Relaxed structures: Pnnm NiSb2(010) on Fm-3m PtIn2(110)

3 cells of NiSb2(010) on 2 of PtIn2(110), with [101] along [001]; the film is strained by +0.8% and −4.2% in the plane and +1.3% along its normal. The learned potential PET-MAD placed the film on the substrate, for up to three pairs of terminations. DFT then relaxed up to 6 Å on each side of the interface, with the rest of the substrate held and the rest of the film rigid, and the same atoms of each slab alone.

The interface (24 In, 12 Ni, 12 Pt and 24 Sb atoms), relaxed in r2SCAN+rVV10:
72
Lattice="0 6.3868 0 -9.0322 0 0 0 0 38.4" pbc="T T F"
In -4.518 1.643 6.665
In -0.002 1.643 6.665
In -4.518 4.732 6.666
In -0.002 4.732 6.666
Pt -6.776 3.189 6.779
Pt -2.26 3.189 6.779
In -6.773 4.801 8.948
In -2.257 4.801 8.948
Pt -4.517 6.383 8.907
Pt -0.001 6.383 8.907
In -6.776 1.582 8.954
In -2.26 1.582 8.954
In -4.516 1.597 11.181
In 0 1.597 11.181
Pt -6.774 3.193 11.181
Pt -2.258 3.193 11.181
In -4.516 4.79 11.181
In 0 4.79 11.181
Pt -9.029 0.003 13.414
In -6.764 1.601 13.434
In -2.257 1.593 13.435
In -6.779 4.779 13.441
In -2.255 4.779 13.436
Pt -4.515 6.373 13.411
In -4.503 1.537 15.671
In -9.018 1.606 15.656
Pt -6.771 3.198 15.722
Pt -2.256 3.167 15.71
In -4.515 4.756 15.653
In -0.006 4.803 15.66
Pt -8.998 0.037 17.865
In -2.319 1.484 17.92
In -2.204 4.823 17.894
Pt -4.55 6.281 17.889
In -6.601 1.643 17.951
In -6.944 4.669 18.101
Sb -8.221 0.955 20.282
Sb -2.189 3.233 20.321
Sb -5.018 5.349 20.309
Ni -7.358 5.231 21.299
Ni -1.411 1.071 21.381
Ni -4.406 3.195 21.426
Sb -3.784 0.88 22.121
Sb -6.789 2.923 22.059
Sb -0.749 5.125 22.069
Sb -6.743 6.197 23.516
Sb -0.721 1.986 23.563
Sb -3.727 4.113 23.594
Ni -7.39 2.089 24.414
Ni -1.357 4.259 24.43
Ni -4.392 6.383 24.439
Sb -2.022 0.142 25.326
Sb -5.045 2.268 25.332
Sb -8.028 4.379 25.314
Sb -8.046 1.19 26.691
Sb -2.025 3.319 26.691
Sb -5.036 5.448 26.691
Ni -1.38 1.037 27.59
Ni -4.391 3.166 27.59
Ni -7.402 5.295 27.59
Sb -3.741 0.891 28.455
Sb -6.752 3.019 28.455
Sb -0.73 5.148 28.455
Sb -0.835 1.808 30.053
Sb -3.845 3.937 30.053
Sb -6.856 6.065 30.053
Ni -7.422 2.074 30.593
Ni -1.4 4.203 30.593
Ni -4.411 6.332 30.593
Sb -5.198 2.026 31.77
Sb -8.208 4.155 31.77
Sb -2.187 6.284 31.77

The strained slab of Pnnm NiSb2(010) alone (12 Ni and 24 Sb atoms), relaxed in r2SCAN+rVV10:
36
Lattice="0 6.3868 0 -9.0322 0 0 0 0 25.6" pbc="T T F"
Sb -8.19 0.951 7.031
Sb -2.167 3.081 7.029
Sb -5.178 5.207 7.03
Ni -1.399 0.978 8.204
Ni -4.408 3.104 8.204
Ni -7.42 5.235 8.204
Sb -3.837 0.729 8.776
Sb -6.847 2.859 8.776
Sb -0.826 4.989 8.776
Sb -0.703 1.963 10.335
Sb -3.713 4.091 10.334
Sb -6.725 6.221 10.334
Ni -7.389 2.091 11.226
Ni -1.367 4.22 11.226
Ni -4.378 6.348 11.226
Sb -2.016 0.118 12.119
Sb -5.026 2.246 12.119
Sb -8.037 4.376 12.119
Sb -8.036 1.178 13.483
Sb -2.014 3.307 13.483
Sb -5.025 5.436 13.483
Ni -1.37 1.025 14.382
Ni -4.381 3.154 14.382
Ni -7.391 5.283 14.382
Sb -3.73 0.878 15.247
Sb -6.741 3.007 15.247
Sb -0.72 5.136 15.247
Sb -0.824 1.795 16.845
Sb -3.835 3.924 16.845
Sb -6.846 6.053 16.845
Ni -7.411 2.062 17.384
Ni -1.39 4.191 17.384
Ni -4.401 6.32 17.384
Sb -5.187 2.013 18.562
Sb -8.198 4.142 18.562
Sb -2.176 6.271 18.562
